Relaxed point defects in In8CuCd4Li4Ag5Ga2S24 (P-4)

Each is one defect in a periodic cell, named by the atoms that it adds and removes. Nearby atoms may have rearranged, and its site needn't be the most stable one. Unless it was free, the lattice is the bulk crystal's, which may come from another functional.

One Ag vacancy (Ag19Cd16Cu4Ga8In32Li16S96), relaxed in r2SCAN:
191
Lattice="11.569 0 0 0 11.569 0 0 0 33.5476" pbc="T T T"
In 0 0 0.023
In 5.784 0 0.019
Cu 2.891 2.891 0.016
Cu 8.677 2.891 0.019
In 0 5.784 0.02
In 5.784 5.784 0.02
Cu 2.892 8.678 0.019
Cu 8.678 8.678 0.016
S 1.468 1.568 1.307
S 7.253 1.564 1.306
S 4.316 4.218 1.305
S 10.103 4.217 1.307
S 1.466 7.352 1.307
S 7.253 7.351 1.305
S 4.316 10.005 1.306
S 10.101 10.001 1.307
Cd 2.89 0 2.841
Cd 8.679 0 2.841
Cd 2.887 5.781 2.838
Cd 8.682 5.788 2.838
In 0.001 2.894 2.938
In 5.783 2.891 2.929
In -0.001 8.675 2.938
In 5.786 8.678 2.929
S 4.314 1.48 4.246
S 10.104 1.474 4.248
S 7.259 4.302 4.239
S 4.31 7.267 4.239
S 1.465 10.095 4.248
S 7.255 10.089 4.246
S 1.463 4.313 4.253
S 10.106 7.256 4.253
Li 2.879 2.89 5.782
Li 8.68 2.886 5.78
Li 2.889 8.683 5.78
Li 8.69 8.679 5.782
Cd 0 0 5.923
Cd 5.784 0 5.898
Cd 0 5.784 5.94
Cd 5.784 5.784 5.879
S 1.472 1.546 7.123
S 7.272 1.524 7.109
S 4.32 4.239 7.089
S 10.113 4.209 7.118
S 7.249 7.33 7.089
S 1.456 7.36 7.118
S 4.297 10.045 7.109
S 10.097 10.023 7.123
Ag 2.886 5.789 8.512
Ag 8.683 5.78 8.512
Ag 8.753 0.049 8.605
In 11.542 2.837 8.636
In 5.788 2.879 8.557
In 0.027 8.732 8.636
In 5.781 8.69 8.557
Ag 2.816 11.52 8.605
S 4.257 1.56 9.989
S 1.541 4.229 9.989
S 7.311 4.222 9.982
S 4.258 7.347 9.982
S 10.028 7.34 9.989
S 7.312 10.009 9.989
S 10.129 1.5 10.128
S 1.44 10.069 10.128
Ga 8.701 2.863 11.225
Ga 2.868 8.706 11.225
Ag 5.784 0 11.319
Ga 2.87 2.868 11.296
Ag 0 5.784 11.302
Ag 5.784 5.784 11.304
Ga 8.699 8.701 11.296
S 1.5 1.516 12.451
S 10.068 10.053 12.451
S 7.338 1.588 12.564
S 4.241 4.208 12.563
S 10.005 4.216 12.556
S 1.564 7.353 12.556
S 7.328 7.361 12.563
S 4.231 9.981 12.564
Li 0.026 2.846 13.849
Li 11.543 8.723 13.849
In 2.846 0.035 13.855
Li 5.787 2.889 13.922
In 2.894 5.78 13.927
In 8.675 5.789 13.927
Li 5.782 8.68 13.922
In 8.723 11.534 13.855
S 4.377 1.415 15.262
S 10.172 1.421 15.265
S 1.383 4.349 15.273
S 7.18 4.363 15.297
S 4.389 7.206 15.297
S 10.186 7.22 15.273
S 1.397 10.148 15.265
S 7.192 10.154 15.262
In 0 0 16.717
In 5.784 0 16.71
Ag 2.895 2.886 16.743
In 0 5.784 16.73
Ag 8.674 8.683 16.743
Ag 8.688 2.874 16.751
In 5.784 5.784 16.753
Ag 2.881 8.694 16.751
S 1.416 1.382 18.21
S 7.197 1.381 18.208
S 4.36 4.395 18.22
S 10.149 4.401 18.212
S 1.42 7.168 18.212
S 7.209 7.174 18.22
S 4.372 10.188 18.208
S 10.153 10.187 18.21
Li 2.892 -0.001 19.587
Li 8.677 0.001 19.587
In 0 2.89 19.567
In 5.783 2.885 19.571
Li 2.89 5.786 19.597
Li 8.679 5.783 19.597
In 0 8.679 19.567
In 5.786 8.684 19.571
S 9.99 1.561 20.948
S 7.361 4.22 20.949
S 4.208 7.349 20.949
S 1.579 10.008 20.948
S 4.203 1.558 20.952
S 1.576 4.221 20.95
S 9.993 7.348 20.95
S 7.366 10.011 20.952
Ag 0 0 22.191
Ag 5.784 0 22.198
Ag 0 5.784 22.194
Ag 5.784 5.784 22.193
Ga 2.89 2.891 22.273
Ga 8.677 2.891 22.273
Ga 2.892 8.678 22.273
Ga 8.679 8.678 22.273
S 1.561 1.521 23.549
S 7.348 1.522 23.549
S 4.221 4.262 23.546
S 10.006 4.263 23.547
S 1.563 7.306 23.547
S 7.348 7.307 23.546
S 4.221 10.047 23.549
S 10.008 10.048 23.549
In 2.891 0.001 24.992
In 8.678 -0.001 24.992
Ag -0.001 2.893 25.025
Ag 5.784 2.893 25.023
In 2.892 5.784 24.991
In 8.677 5.785 24.991
Ag 0.001 8.676 25.025
Ag 5.785 8.676 25.023
S 4.24 1.467 26.468
S 10.026 1.466 26.469
S 1.544 4.318 26.468
S 7.328 4.319 26.467
S 4.241 7.25 26.467
S 10.025 7.251 26.468
S 1.543 10.103 26.469
S 7.329 10.102 26.468
Cd 0 0 27.687
Cd 5.784 0 27.684
Cd 0 5.784 27.685
Cd 5.784 5.784 27.686
Li 2.892 2.893 27.799
Li 8.677 2.893 27.796
Li 2.892 8.676 27.796
Li 8.677 8.676 27.799
S 1.478 1.47 29.336
S 7.263 1.469 29.334
S 4.306 4.316 29.336
S 10.09 4.315 29.334
S 1.479 7.254 29.334
S 7.263 7.253 29.336
S 4.306 10.1 29.334
S 10.091 10.099 29.336
In 2.892 -0.001 30.652
In 8.677 0.001 30.652
Cd 5.786 2.892 30.745
Cd 11.568 2.892 30.747
In 2.892 5.786 30.653
In 8.677 5.783 30.653
Cd 0.001 8.677 30.747
Cd 5.783 8.677 30.745
S 4.22 1.467 32.274
S 10.003 1.466 32.276
S 1.565 4.317 32.275
S 7.35 4.316 32.277
S 4.219 7.253 32.277
S 10.004 7.252 32.275
S 1.566 10.103 32.276
S 7.349 10.102 32.274
